Relaxed structures from a DFT study of these cases:
- the reaction Zr* + F* + HBr(g) → ZrBr* + HF(g) at a top Zr atom (originally bonded to already come out onto the surface, 6.4 Å from its site, and has 6 F) on fluorinated monoclinic ZrO2(-111), with 18.0 F per nm²
- the reaction ZrBr* + 3 F* → Zr vacancy + ZrF3Br(g) at a top Zr atom (originally bonded to already come out onto the surface, 6.4 Å from its site, and has 6 F) on fluorinated monoclinic ZrO2(-111), with 18.0 F per nm²
- the reaction Zr* + 4 F* → Zr vacancy + ZrF4(g) at a top Zr atom (originally bonded to already come out onto the surface, 6.4 Å from its site, and has 6 F) on fluorinated monoclinic ZrO2(-111), with 18.0 F per nm²
- the reaction Zr* + 4 F* + HBr(g) → Zr vacancy + ZrF3Br(g) + HF(g) at a top Zr atom (originally bonded to already come out onto the surface, 6.4 Å from its site, and has 6 F) on fluorinated monoclinic ZrO2(-111), with 18.0 F per nm²
- the reaction Zr* + F* + SiBr4(g) → ZrBr* + SiFBr3(g) at a top Zr atom (originally bonded to already come out onto the surface, 6.4 Å from its site, and has 6 F) on fluorinated monoclinic ZrO2(-111), with 18.0 F per nm²
- the reaction Zr* + 4 F* + SiBr4(g) → Zr vacancy + ZrF3Br(g) + SiFBr3(g) at a top Zr atom (originally bonded to already come out onto the surface, 6.4 Å from its site, and has 6 F) on fluorinated monoclinic ZrO2(-111), with 18.0 F per nm²
- a top Zr atom (originally bonded to already come out onto the surface, 6.4 Å from its site, and has 6 F) carrying 1 Br (the surface has 1 F fewer) on fluorinated monoclinic ZrO2(-111), with 18.0 F per nm²

They can include metastable forms and reference structures, such as a clean host or a free molecule. Learned potentials proposed many of the starting structures, and made any amorphous part.

A slab (BrF47O48Zr36), relaxed in r2SCAN+rVV10 with the first 48 atoms held:
132
Lattice="11.9703 0 0 -4.9808 11.1149 0 0 0 30" pbc="T T F"
F 9.416 1.998 6.005
F 3.769 5.708 6.004
F -1.879 9.416 6
F 6.556 1.361 6.582
F 0.907 5.067 6.582
F 7.224 8.771 6.582
F 2.499 2.951 6.812
F 8.819 6.657 6.812
F 3.168 10.36 6.813
F -0.054 2.424 6.918
F 6.268 6.127 6.92
F 0.618 9.832 6.919
F 1.662 0.015 7.116
F 7.983 3.722 7.116
F 2.332 7.427 7.116
F 10.669 0.321 7.457
F 5.018 4.027 7.457
F -0.633 7.733 7.457
Zr 9.733 2.516 7.792
Zr 4.082 6.221 7.793
Zr -1.568 9.925 7.79
O 4.276 0.652 7.855
O -1.375 4.358 7.854
O 4.945 8.062 7.856
Zr 6.382 0.217 8.083
Zr 0.73 3.923 8.081
Zr 7.05 7.628 8.082
Zr 3.832 2.529 8.253
Zr -1.818 6.235 8.253
Zr 4.502 9.94 8.254
F 8.421 0.907 8.529
F 2.77 4.612 8.528
F -2.88 8.319 8.529
Zr 0.496 0.382 8.725
Zr 6.815 4.087 8.724
Zr 1.165 7.793 8.724
F 1.828 2.098 8.913
F 8.149 5.802 8.914
F 2.499 9.507 8.915
O 5.924 2.207 8.965
O 0.273 5.912 8.964
O 6.593 9.617 8.966
O -0.662 2.122 9.224
O 5.658 5.827 9.225
O 0.008 9.533 9.225
O 8.57 3.279 9.473
O 2.92 6.984 9.473
O -2.73 10.69 9.473
O 3.848 2.974 10.2
O -1.802 6.661 10.199
O 4.525 10.37 10.191
O 6.653 0.256 10.513
O 1.001 3.951 10.527
O 7.335 7.628 10.517
O 0.222 0.289 10.837
O 6.553 3.996 10.844
O 0.889 7.699 10.837
Zr 5.527 2.038 11.15
Zr -0.083 5.728 11.123
Zr 6.241 9.418 11.119
O 4.241 0.462 11.288
Zr -0.283 2.364 11.337
O -1.406 4.169 11.344
Zr 6.036 6.058 11.347
O 4.931 7.869 11.298
Zr 0.385 9.783 11.344
Zr 8.61 3.544 11.544
Zr 2.958 7.263 11.542
Zr -2.694 10.946 11.542
O 9.71 1.74 11.571
O 4.07 5.451 11.555
O -1.569 9.141 11.589
Zr 8.42 0.161 11.71
Zr 2.792 3.886 11.77
Zr -2.882 7.577 11.756
O 1.773 1.906 12.025
O 2.428 9.331 12.023
O 8.116 5.585 12.084
O 7.304 1.97 12.395
O 1.683 5.68 12.378
O -3.975 9.356 12.355
O 4.481 2.94 12.703
O -1.177 6.642 12.664
O 5.17 10.337 12.653
O -0.265 2.618 13.407
O 6.056 6.282 13.407
O 0.462 10.163 13.417
O 2.665 0.08 13.649
O 3.356 7.575 13.622
O 8.903 3.707 13.764
O 3.126 11.096 13.837
F 0.195 0.087 13.939
O 2.368 3.692 13.908
O -3.257 7.391 13.915
F 0.83 7.577 13.895
Zr 1.509 1.802 14.124
F 6.44 3.771 14.233
Zr 7.791 5.517 14.199
Zr 2.179 9.253 14.173
F -0.089 4.992 14.291
F 6.232 8.677 14.341
F 5.538 1.429 14.546
Zr 7.683 1.932 14.642
Zr -1.153 7.098 14.591
Zr 5.198 10.779 14.593
Zr 4.388 3.416 14.736
Zr 1.916 5.724 14.768
Zr -3.687 9.378 14.799
O 3.99 5.351 14.932
O 9.745 1.537 15.01
O -1.584 8.976 14.964
Zr -1.34 3.392 15.131
Zr 4.874 7.151 15.108
Zr -0.738 10.832 15.122
F 3.216 1.836 15.429
F -2.293 5.58 15.369
F 3.985 9.335 15.436
F 0.341 2.121 15.756
F 6.646 6.082 15.775
F 0.96 9.551 15.759
F 2.657 7.3 15.885
F 0.214 6.65 16.005
F 6.532 10.333 16.039
F -2.896 10.845 15.982
F 7.38 0.73 16.124
F 1.849 4.559 16.267
F 8.149 8.245 16.314
F 5.17 3.261 16.47
Br 8.21 3.546 16.728
F -0.778 4.069 16.803
F 4.537 0.171 16.924
F 5.069 7.589 16.934

A slab (BrF47O48Zr36), relaxed in r2SCAN+rVV10 with the first 48 atoms held:
132
Lattice="11.9703 0 0 -4.9808 11.1149 0 0 0 30" pbc="T T F"
F 9.416 1.998 6.005
F 3.769 5.708 6.004
F -1.879 9.416 6
F 6.556 1.361 6.582
F 0.907 5.067 6.582
F 7.224 8.771 6.582
F 2.499 2.951 6.812
F 8.819 6.657 6.812
F 3.168 10.36 6.813
F -0.054 2.424 6.918
F 6.268 6.127 6.92
F 0.618 9.832 6.919
F 1.662 0.015 7.116
F 7.983 3.722 7.116
F 2.332 7.427 7.116
F 10.669 0.321 7.457
F 5.018 4.027 7.457
F -0.633 7.733 7.457
Zr 9.733 2.516 7.792
Zr 4.082 6.221 7.793
Zr -1.568 9.925 7.79
O 4.276 0.652 7.855
O -1.375 4.358 7.854
O 4.945 8.062 7.856
Zr 6.382 0.217 8.083
Zr 0.73 3.923 8.081
Zr 7.05 7.628 8.082
Zr 3.832 2.529 8.253
Zr -1.818 6.235 8.253
Zr 4.502 9.94 8.254
F 8.421 0.907 8.529
F 2.77 4.612 8.528
F -2.88 8.319 8.529
Zr 0.496 0.382 8.725
Zr 6.815 4.087 8.724
Zr 1.165 7.793 8.724
F 1.828 2.098 8.913
F 8.149 5.802 8.914
F 2.499 9.507 8.915
O 5.924 2.207 8.965
O 0.273 5.912 8.964
O 6.593 9.617 8.966
O -0.662 2.122 9.224
O 5.658 5.827 9.225
O 0.008 9.533 9.225
O 8.57 3.279 9.473
O 2.92 6.984 9.473
O -2.73 10.69 9.473
O 3.835 2.957 10.206
O -1.798 6.674 10.2
O 4.527 10.391 10.191
O 6.646 0.249 10.511
O 1.007 3.941 10.496
O 7.328 7.652 10.519
O 0.223 0.296 10.825
O 6.545 3.998 10.843
O 0.892 7.697 10.842
Zr 5.551 2.031 11.126
Zr -0.094 5.731 11.131
Zr 6.219 9.424 11.125
O 4.246 0.471 11.326
Zr -0.281 2.353 11.253
O -1.388 4.162 11.305
Zr 6.032 6.063 11.343
O 4.916 7.868 11.284
Zr 0.38 9.775 11.335
Zr 2.954 7.238 11.544
O 9.745 1.742 11.593
Zr 8.617 3.557 11.576
O 4.061 5.434 11.581
O -1.586 9.157 11.574
Zr -2.704 10.981 11.573
Zr 8.415 0.183 11.738
Zr 2.748 3.864 11.783
Zr -2.88 7.596 11.75
O 8.109 5.619 12.036
O 2.45 9.326 12.02
O 1.707 1.927 12.115
O 7.326 1.972 12.358
O 1.652 5.646 12.379
O -3.99 9.385 12.369
O 4.458 2.939 12.686
O -1.164 6.637 12.694
O 5.13 10.338 12.666
F -0.317 2.716 13.33
O 6.082 6.348 13.399
O 0.43 10.017 13.402
O 3.362 7.521 13.629
O 2.675 0.021 13.668
O 8.969 3.798 13.693
O 8.054 0.01 13.885
F 0.138 0.212 13.866
F 6.482 3.841 13.948
O -3.233 7.42 13.901
O 2.379 3.701 13.961
F 0.857 7.509 13.978
Zr 2.209 9.229 14.142
Zr 7.856 5.532 14.156
F 5.574 1.298 14.336
Zr 1.508 1.814 14.346
F 6.24 8.724 14.331
F -0.133 4.941 14.461
Zr 4.493 3.409 14.624
Zr -1.16 7.106 14.635
Zr 5.158 10.842 14.598
Zr 7.614 2.029 14.75
Zr 1.93 5.684 14.842
Zr -3.703 9.448 14.751
O 9.693 1.611 14.988
O 4.042 5.29 15.011
Zr 4.925 7.126 15.076
O -1.607 8.984 15.067
Zr -0.704 10.803 15.068
F 3.363 1.871 15.434
Zr -1.403 3.417 15.445
F 4 9.322 15.407
F -2.35 5.63 15.483
O 0.253 2.349 15.672
F 6.67 5.915 15.751
F 1.052 9.626 15.752
F 2.722 7.244 15.928
F -3.049 11.052 15.896
F 8.331 3.508 16.001
F 6.503 10.407 16.009
F 5.81 2.977 16.059
F 0.176 6.68 16.083
F 7.442 0.879 16.258
F 8.097 8.321 16.269
F 1.829 4.614 16.393
F 4.478 0.11 16.897
F 5.218 7.62 16.873
Br -1.266 3.938 17.88

A slab (BrF47O48Zr36), relaxed in r2SCAN+rVV10 with the first 48 atoms held:
132
Lattice="11.9703 0 0 -4.9808 11.1149 0 0 0 30" pbc="T T F"
F 9.416 1.998 6.005
F 3.769 5.708 6.004
F -1.879 9.416 6
F 6.556 1.361 6.582
F 0.907 5.067 6.582
F 7.224 8.771 6.582
F 2.499 2.951 6.812
F 8.819 6.657 6.812
F 3.168 10.36 6.813
F -0.054 2.424 6.918
F 6.268 6.127 6.92
F 0.618 9.832 6.919
F 1.662 0.015 7.116
F 7.983 3.722 7.116
F 2.332 7.427 7.116
F 10.669 0.321 7.457
F 5.018 4.027 7.457
F -0.633 7.733 7.457
Zr 9.733 2.516 7.792
Zr 4.082 6.221 7.793
Zr -1.568 9.925 7.79
O 4.276 0.652 7.855
O -1.375 4.358 7.854
O 4.945 8.062 7.856
Zr 6.382 0.217 8.083
Zr 0.73 3.923 8.081
Zr 7.05 7.628 8.082
Zr 3.832 2.529 8.253
Zr -1.818 6.235 8.253
Zr 4.502 9.94 8.254
F 8.421 0.907 8.529
F 2.77 4.612 8.528
F -2.88 8.319 8.529
Zr 0.496 0.382 8.725
Zr 6.815 4.087 8.724
Zr 1.165 7.793 8.724
F 1.828 2.098 8.913
F 8.149 5.802 8.914
F 2.499 9.507 8.915
O 5.924 2.207 8.965
O 0.273 5.912 8.964
O 6.593 9.617 8.966
O -0.662 2.122 9.224
O 5.658 5.827 9.225
O 0.008 9.533 9.225
O 8.57 3.279 9.473
O 2.92 6.984 9.473
O -2.73 10.69 9.473
O 3.84 2.991 10.221
O -1.806 6.663 10.184
O 4.529 10.382 10.19
O 6.647 0.276 10.52
O 0.989 3.894 10.5
O 7.346 7.628 10.503
O 0.237 0.3 10.841
O 6.554 3.991 10.843
O 0.88 7.715 10.824
Zr -0.064 5.717 11.101
Zr 6.234 9.409 11.116
Zr 5.52 2.05 11.166
O 4.238 0.48 11.296
Zr -0.273 2.357 11.327
Zr 6.041 6.053 11.336
O 4.948 7.854 11.262
Zr 0.39 9.783 11.335
O -1.398 4.16 11.356
Zr 8.619 3.539 11.533
Zr -2.692 10.949 11.542
O 9.72 1.738 11.58
O 4.1 5.436 11.576
Zr 2.954 7.245 11.55
O -1.575 9.152 11.577
Zr 8.415 0.159 11.718
Zr -2.875 7.582 11.732
Zr 2.775 3.903 11.802
O 2.423 9.338 11.994
O 1.777 1.917 12.107
O 8.122 5.584 12.079
O 1.707 5.659 12.191
O 7.314 1.985 12.402
O -3.98 9.347 12.352
O -1.172 6.654 12.62
O 5.154 10.317 12.652
O 4.443 2.963 12.763
O -0.245 2.641 13.429
O 6.06 6.228 13.42
O 0.454 10.131 13.405
O 2.689 0.036 13.64
O 3.499 7.703 13.578
O 8.957 3.72 13.773
F 0.173 0.064 13.914
O -3.215 7.386 13.913
F 0.871 7.574 13.872
O 3.104 11.092 13.852
Zr 2.193 9.205 14.149
Zr 1.531 1.706 14.202
O 2.271 3.658 14.186
F 0.024 5.102 14.195
Zr 7.837 5.536 14.188
F 6.513 3.752 14.287
F 6.232 8.649 14.349
F 5.589 1.387 14.516
Zr -1.07 7.118 14.53
Zr 5.169 10.724 14.596
Zr 7.723 1.925 14.666
Zr 4.43 3.392 14.782
Zr -3.696 9.358 14.797
O 9.777 1.525 14.921
Zr -1.267 3.381 15.013
O 3.917 5.285 15.027
Zr 4.834 7.07 15.044
O -1.586 8.968 15.009
Zr -0.697 10.799 15.1
F -2.164 5.557 15.33
F 3.302 1.764 15.438
Zr 1.768 5.312 15.537
F 3.924 9.339 15.495
F 0.255 1.968 15.776
F 6.693 6.019 15.771
F 1.005 9.553 15.757
F 2.585 7.164 15.861
F -2.99 10.92 15.919
F 6.507 10.311 16.039
F 0.186 6.692 16.117
F 7.406 0.793 16.181
F 8.139 8.246 16.322
F 5.356 3.156 16.446
F 0 4.25 16.388
Br 8.561 3.486 16.831
F 4.496 0.062 16.937
F 5.028 7.525 16.874
F 2.447 4.337 16.997

A slab (BrF47O48Zr36), relaxed in r2SCAN+rVV10 with the first 48 atoms held:
132
Lattice="11.9703 0 0 -4.9808 11.1149 0 0 0 30" pbc="T T F"
F 9.416 1.998 6.005
F 3.769 5.708 6.004
F -1.879 9.416 6
F 6.556 1.361 6.582
F 0.907 5.067 6.582
F 7.224 8.771 6.582
F 2.499 2.951 6.812
F 8.819 6.657 6.812
F 3.168 10.36 6.813
F -0.054 2.424 6.918
F 6.268 6.127 6.92
F 0.618 9.832 6.919
F 1.662 0.015 7.116
F 7.983 3.722 7.116
F 2.332 7.427 7.116
F 10.669 0.321 7.457
F 5.018 4.027 7.457
F -0.633 7.733 7.457
Zr 9.733 2.516 7.792
Zr 4.082 6.221 7.793
Zr -1.568 9.925 7.79
O 4.276 0.652 7.855
O -1.375 4.358 7.854
O 4.945 8.062 7.856
Zr 6.382 0.217 8.083
Zr 0.73 3.923 8.081
Zr 7.05 7.628 8.082
Zr 3.832 2.529 8.253
Zr -1.818 6.235 8.253
Zr 4.502 9.94 8.254
F 8.421 0.907 8.529
F 2.77 4.612 8.528
F -2.88 8.319 8.529
Zr 0.496 0.382 8.725
Zr 6.815 4.087 8.724
Zr 1.165 7.793 8.724
F 1.828 2.098 8.913
F 8.149 5.802 8.914
F 2.499 9.507 8.915
O 5.924 2.207 8.965
O 0.273 5.912 8.964
O 6.593 9.617 8.966
O -0.662 2.122 9.224
O 5.658 5.827 9.225
O 0.008 9.533 9.225
O 8.57 3.279 9.473
O 2.92 6.984 9.473
O -2.73 10.69 9.473
O 3.864 2.973 10.198
O -1.812 6.676 10.21
O 4.529 10.382 10.204
O 1.014 3.948 10.529
O 6.682 0.247 10.564
O 7.333 7.63 10.57
O 0.225 0.309 10.82
O 6.554 4.005 10.825
O 0.894 7.704 10.832
Zr 5.566 2.016 11.151
Zr -0.124 5.751 11.17
Zr 6.198 9.444 11.18
O 4.242 0.452 11.255
Zr -0.264 2.367 11.273
O -1.41 4.168 11.275
O 4.905 7.85 11.273
Zr 0.396 9.775 11.336
Zr 6.062 6.064 11.36
Zr 8.612 3.57 11.484
Zr 2.967 7.24 11.506
Zr -2.687 10.988 11.527
O 9.76 1.765 11.562
O -1.568 9.163 11.623
O 4.099 5.421 11.651
Zr 8.496 0.168 11.797
Zr 2.796 3.826 11.776
Zr -2.854 7.562 11.818
O 2.475 9.279 12.035
O 1.753 1.9 12.075
O 8.091 5.593 12.134
O -3.969 9.42 12.329
O 7.37 2.016 12.381
O 1.672 5.685 12.373
O 4.446 2.774 12.688
O -1.163 6.613 12.716
O 5.168 10.273 12.745
F -0.1 2.955 13.303
O 6.105 6.576 13.416
O 0.513 10.204 13.369
F 8.937 3.797 13.611
O 3.293 7.423 13.685
O 2.637 0.067 13.789
O 8.073 0.019 13.873
O 2.535 3.788 13.925
O -3.269 7.474 13.977
O 6.409 3.963 14.084
F 0.828 7.628 14.147
Zr 2.206 9.304 14.127
O 0.167 0.228 14.317
Zr 1.394 1.834 14.296
F 9.872 1.799 14.331
Zr 7.762 5.467 14.308
Zr -3.526 9.544 14.519
Zr 7.66 2.121 14.624
Zr 2.061 5.735 14.565
Zr 4.594 3.366 14.669
F 0.101 5.308 14.701
Zr -1.212 7.092 14.793
F 6.357 8.907 14.777
O 5.741 1.568 14.948
Zr 4.989 7.276 14.932
O -1.506 9.083 14.884
Zr 5.189 11.014 14.873
O 4.189 5.419 15.147
Zr -0.566 10.975 15.067
F 3.25 1.783 15.377
F 3.999 9.216 15.355
F -2.48 5.622 15.47
F 6.758 6.359 15.836
F 1.192 9.913 15.778
F 0.637 2.449 15.914
F 7.988 3.656 15.889
F 8.459 0.933 16.082
F 2.506 7.098 16.061
F 2.099 4.671 16.373
F -3.667 9.747 16.396
F -0.386 7.133 16.512
F 5.752 10.766 16.653
F 4.45 3.557 16.774
F -0.954 10.929 16.909
F 4.782 7.2 17.027
Zr 3.761 5.454 17.496
F 5.159 5.082 18.692
Br 2.107 6.022 19.249

A slab (BrF47O48Zr36), relaxed in r2SCAN+rVV10 with the first 48 atoms held:
132
Lattice="11.9703 0 0 -4.9808 11.1149 0 0 0 30" pbc="T T F"
F 9.416 1.998 6.005
F 3.769 5.708 6.004
F -1.879 9.416 6
F 6.556 1.361 6.582
F 0.907 5.067 6.582
F 7.224 8.771 6.582
F 2.499 2.951 6.812
F 8.819 6.657 6.812
F 3.168 10.36 6.813
F -0.054 2.424 6.918
F 6.268 6.127 6.92
F 0.618 9.832 6.919
F 1.662 0.015 7.116
F 7.983 3.722 7.116
F 2.332 7.427 7.116
F 10.669 0.321 7.457
F 5.018 4.027 7.457
F -0.633 7.733 7.457
Zr 9.733 2.516 7.792
Zr 4.082 6.221 7.793
Zr -1.568 9.925 7.79
O 4.276 0.652 7.855
O -1.375 4.358 7.854
O 4.945 8.062 7.856
Zr 6.382 0.217 8.083
Zr 0.73 3.923 8.081
Zr 7.05 7.628 8.082
Zr 3.832 2.529 8.253
Zr -1.818 6.235 8.253
Zr 4.502 9.94 8.254
F 8.421 0.907 8.529
F 2.77 4.612 8.528
F -2.88 8.319 8.529
Zr 0.496 0.382 8.725
Zr 6.815 4.087 8.724
Zr 1.165 7.793 8.724
F 1.828 2.098 8.913
F 8.149 5.802 8.914
F 2.499 9.507 8.915
O 5.924 2.207 8.965
O 0.273 5.912 8.964
O 6.593 9.617 8.966
O -0.662 2.122 9.224
O 5.658 5.827 9.225
O 0.008 9.533 9.225
O 8.57 3.279 9.473
O 2.92 6.984 9.473
O -2.73 10.69 9.473
O 3.863 2.972 10.2
O -1.81 6.684 10.204
O 4.524 10.38 10.21
O 1.012 3.947 10.525
O 6.684 0.241 10.574
O 7.336 7.632 10.562
O 0.229 0.315 10.821
O 6.554 4 10.825
O 0.893 7.707 10.831
Zr 5.568 2.011 11.146
Zr -0.123 5.748 11.164
Zr 6.197 9.446 11.177
O 4.246 0.451 11.26
Zr -0.272 2.367 11.271
O -1.415 4.165 11.258
O 4.913 7.85 11.26
Zr 6.061 6.063 11.353
Zr 0.405 9.77 11.357
Zr 8.611 3.566 11.483
Zr 2.967 7.249 11.501
Zr -2.684 10.991 11.527
O 9.754 1.761 11.568
O 4.106 5.417 11.646
O -1.563 9.163 11.636
Zr 8.489 0.151 11.824
Zr 2.791 3.84 11.775
Zr -2.86 7.564 11.806
O 1.753 1.913 12.082
O 8.085 5.595 12.132
O 2.479 9.269 12.069
O -3.97 9.427 12.327
O 7.367 2.011 12.391
O 1.677 5.685 12.359
O 4.439 2.774 12.686
O -1.2 6.576 12.701
O 5.184 10.284 12.751
F -0.099 2.978 13.299
O 6.114 6.587 13.414
O 0.535 10.225 13.384
F 8.937 3.808 13.609
O 3.354 7.393 13.638
O 2.636 0.075 13.774
O 8.074 0.004 13.899
O 2.553 3.838 13.948
F 0.781 7.649 13.939
O -3.27 7.484 13.974
O 6.407 3.989 14.066
Zr 2.196 9.254 14.197
O 0.176 0.257 14.341
F 9.871 1.814 14.323
Zr 1.395 1.857 14.285
Zr 7.772 5.481 14.308
Zr -3.514 9.556 14.514
Zr 7.66 2.125 14.621
Zr 4.598 3.385 14.633
Zr 2.081 5.805 14.568
F 0.132 5.34 14.683
Zr -1.205 7.105 14.756
F 6.381 8.919 14.778
O 5.739 1.599 14.944
Zr 5.012 7.295 14.918
O -1.498 9.094 14.866
Zr 5.192 11.032 14.87
Zr -0.565 10.997 15.046
O 4.199 5.446 15.216
F 3.256 1.794 15.339
F 4.05 9.233 15.33
F -2.466 5.642 15.469
F 6.748 6.387 15.844
F 2.339 7.489 15.799
F 1.183 9.975 15.8
F 0.711 2.564 15.904
F 7.977 3.684 15.875
F 8.466 0.97 16.093
F -3.657 9.741 16.394
F 2.119 4.989 16.476
F -0.329 7.17 16.451
F 5.749 10.785 16.655
F 4.398 3.474 16.778
F -0.987 10.951 16.885
F 4.642 7.215 17.029
Zr 3.989 5.342 17.564
Br 6.03 4.966 18.945
F 2.779 5.621 18.959

A slab (BrF47O48Zr36), relaxed in r2SCAN+rVV10 with the first 48 atoms held:
132
Lattice="11.9703 0 0 -4.9808 11.1149 0 0 0 30" pbc="T T F"
F 9.416 1.998 6.005
F 3.769 5.708 6.004
F -1.879 9.416 6
F 6.556 1.361 6.582
F 0.907 5.067 6.582
F 7.224 8.771 6.582
F 2.499 2.951 6.812
F 8.819 6.657 6.812
F 3.168 10.36 6.813
F -0.054 2.424 6.918
F 6.268 6.127 6.92
F 0.618 9.832 6.919
F 1.662 0.015 7.116
F 7.983 3.722 7.116
F 2.332 7.427 7.116
F 10.669 0.321 7.457
F 5.018 4.027 7.457
F -0.633 7.733 7.457
Zr 9.733 2.516 7.792
Zr 4.082 6.221 7.793
Zr -1.568 9.925 7.79
O 4.276 0.652 7.855
O -1.375 4.358 7.854
O 4.945 8.062 7.856
Zr 6.382 0.217 8.083
Zr 0.73 3.923 8.081
Zr 7.05 7.628 8.082
Zr 3.832 2.529 8.253
Zr -1.818 6.235 8.253
Zr 4.502 9.94 8.254
F 8.421 0.907 8.529
F 2.77 4.612 8.528
F -2.88 8.319 8.529
Zr 0.496 0.382 8.725
Zr 6.815 4.087 8.724
Zr 1.165 7.793 8.724
F 1.828 2.098 8.913
F 8.149 5.802 8.914
F 2.499 9.507 8.915
O 5.924 2.207 8.965
O 0.273 5.912 8.964
O 6.593 9.617 8.966
O -0.662 2.122 9.224
O 5.658 5.827 9.225
O 0.008 9.533 9.225
O 8.57 3.279 9.473
O 2.92 6.984 9.473
O -2.73 10.69 9.473
O 3.865 2.974 10.198
O -1.812 6.677 10.21
O 4.529 10.383 10.204
O 1.015 3.948 10.528
O 6.682 0.247 10.563
O 7.333 7.631 10.57
O 0.225 0.309 10.821
O 6.555 4.005 10.825
O 0.894 7.704 10.833
Zr 5.566 2.017 11.151
Zr -0.123 5.751 11.17
Zr 6.198 9.443 11.18
O 4.242 0.453 11.254
Zr -0.263 2.367 11.273
O -1.41 4.168 11.273
O 4.905 7.85 11.271
Zr 0.396 9.776 11.336
Zr 6.062 6.064 11.359
Zr 8.612 3.57 11.483
Zr 2.967 7.241 11.505
Zr -2.687 10.989 11.528
O 9.76 1.764 11.563
O -1.567 9.164 11.623
O 4.099 5.422 11.653
Zr 8.496 0.167 11.796
Zr 2.796 3.827 11.777
Zr -2.854 7.562 11.819
O 2.475 9.28 12.035
O 1.754 1.901 12.075
O 8.091 5.594 12.135
O -3.969 9.42 12.329
O 7.37 2.016 12.379
O 1.673 5.686 12.373
O 4.447 2.775 12.687
O -1.163 6.612 12.717
O 5.165 10.266 12.746
F -0.099 2.961 13.301
O 6.107 6.582 13.416
O 0.513 10.205 13.37
F 8.936 3.798 13.61
O 3.294 7.424 13.685
O 2.638 0.066 13.785
O 8.074 0.021 13.871
O 2.537 3.789 13.926
O -3.268 7.476 13.981
O 6.408 3.965 14.083
F 0.829 7.629 14.148
Zr 2.207 9.305 14.127
O 0.163 0.232 14.302
Zr 1.392 1.835 14.295
F 9.871 1.803 14.332
Zr 7.762 5.467 14.308
Zr -3.524 9.549 14.517
Zr 7.658 2.121 14.623
Zr 2.063 5.737 14.566
Zr 4.593 3.366 14.668
F 0.103 5.309 14.7
Zr -1.211 7.091 14.793
F 6.366 8.908 14.796
O 5.739 1.569 14.944
Zr 4.99 7.277 14.932
O -1.506 9.083 14.891
Zr 5.19 11.018 14.869
O 4.191 5.421 15.147
Zr -0.567 10.974 15.07
F 3.246 1.781 15.378
F 4.002 9.218 15.353
F -2.479 5.622 15.47
F 6.757 6.357 15.837
F 1.195 9.915 15.778
F 0.624 2.453 15.907
F 7.989 3.656 15.888
F 8.454 0.934 16.081
F 2.506 7.101 16.061
F 2.101 4.672 16.372
F -3.643 9.831 16.387
F -0.386 7.127 16.513
F 5.752 10.781 16.651
F 4.451 3.557 16.775
F -0.932 10.937 16.917
F 4.781 7.203 17.027
Zr 3.766 5.453 17.497
F 5.168 5.089 18.69
Br 2.111 6.008 19.254

A slab (BrF47O48Zr36), relaxed in r2SCAN+rVV10 with the first 48 atoms held:
132
Lattice="11.9703 0 0 -4.9808 11.1149 0 0 0 30" pbc="T T F"
F 9.416 1.998 6.005
F 3.769 5.708 6.004
F -1.879 9.416 6
F 6.556 1.361 6.582
F 0.907 5.067 6.582
F 7.224 8.771 6.582
F 2.499 2.951 6.812
F 8.819 6.657 6.812
F 3.168 10.36 6.813
F -0.054 2.424 6.918
F 6.268 6.127 6.92
F 0.618 9.832 6.919
F 1.662 0.015 7.116
F 7.983 3.722 7.116
F 2.332 7.427 7.116
F 10.669 0.321 7.457
F 5.018 4.027 7.457
F -0.633 7.733 7.457
Zr 9.733 2.516 7.792
Zr 4.082 6.221 7.793
Zr -1.568 9.925 7.79
O 4.276 0.652 7.855
O -1.375 4.358 7.854
O 4.945 8.062 7.856
Zr 6.382 0.217 8.083
Zr 0.73 3.923 8.081
Zr 7.05 7.628 8.082
Zr 3.832 2.529 8.253
Zr -1.818 6.235 8.253
Zr 4.502 9.94 8.254
F 8.421 0.907 8.529
F 2.77 4.612 8.528
F -2.88 8.319 8.529
Zr 0.496 0.382 8.725
Zr 6.815 4.087 8.724
Zr 1.165 7.793 8.724
F 1.828 2.098 8.913
F 8.149 5.802 8.914
F 2.499 9.507 8.915
O 5.924 2.207 8.965
O 0.273 5.912 8.964
O 6.593 9.617 8.966
O -0.662 2.122 9.224
O 5.658 5.827 9.225
O 0.008 9.533 9.225
O 8.57 3.279 9.473
O 2.92 6.984 9.473
O -2.73 10.69 9.473
O 3.827 2.943 10.207
O -1.818 6.653 10.202
O 4.528 10.383 10.205
O 6.654 0.233 10.504
O 0.975 3.878 10.505
O 7.351 7.654 10.54
O 0.239 0.301 10.833
O 6.553 3.997 10.83
O 0.876 7.729 10.83
Zr 5.555 2.014 11.087
Zr -0.088 5.715 11.123
Zr 6.222 9.421 11.135
O 4.243 0.472 11.324
Zr -0.291 2.343 11.288
Zr 6.026 6.061 11.333
O 4.943 7.862 11.275
O -1.394 4.136 11.377
Zr 0.386 9.773 11.359
O 4.08 5.427 11.535
Zr 2.944 7.23 11.537
Zr -2.68 10.963 11.542
O 9.718 1.736 11.602
Zr 8.607 3.559 11.56
O -1.583 9.148 11.598
Zr 8.432 0.146 11.764
Zr 2.756 3.906 11.797
Zr -2.872 7.561 11.782
O 2.443 9.331 12.035
O 8.063 5.619 12.089
O 1.757 1.893 12.155
O 1.685 5.673 12.153
O 7.287 1.945 12.336
O -3.983 9.399 12.398
O 4.574 2.996 12.667
O -1.187 6.592 12.676
O 5.198 10.343 12.694
F -0.276 2.499 13.41
O 5.922 6.184 13.446
O 0.471 10.14 13.429
O 3.477 7.58 13.573
O 8.745 3.697 13.687
O -2.295 11.093 13.695
O 2.462 3.732 13.936
O -3.254 7.404 13.928
O 8.132 0.027 13.954
F 0.813 7.585 14.02
Zr 2.186 9.16 14.143
Zr 7.737 5.448 14.21
Zr 1.474 1.714 14.259
F 0.103 5.059 14.314
O 0.218 0.099 14.495
Zr 7.777 2.098 14.54
F 6.21 8.743 14.506
F 5.657 1.375 14.612
Zr 4.576 3.34 14.58
Zr -1.122 6.87 14.646
Zr -3.522 9.432 14.602
Zr 5.232 10.736 14.683
O 6.512 3.778 14.778
F 9.831 1.593 15.007
O -1.485 8.829 15.042
Zr 4.771 6.993 15.055
Zr -0.657 10.725 15.194
F 3.373 1.829 15.377
O 4.014 5.125 15.351
F 3.893 9.238 15.413
Zr 1.798 5.125 15.545
F -2.489 5.571 15.488
F 0.96 2.97 15.769
F 6.705 6.252 15.792
F 2.618 7.05 15.843
F 1.119 9.638 15.812
F -2.665 10.774 16.045
F 0.16 6.406 16.242
F 7.635 1.791 16.412
F 7.832 8.715 16.394
F 5.757 10.4 16.642
F 4.74 0.291 16.914
F 5.153 7.758 16.919
F 2.071 4.631 17.324
Zr 6.499 8.974 18.167
F -4.302 10.36 18.688
Br 7.545 6.939 19.204
F 5.005 9.343 19.254
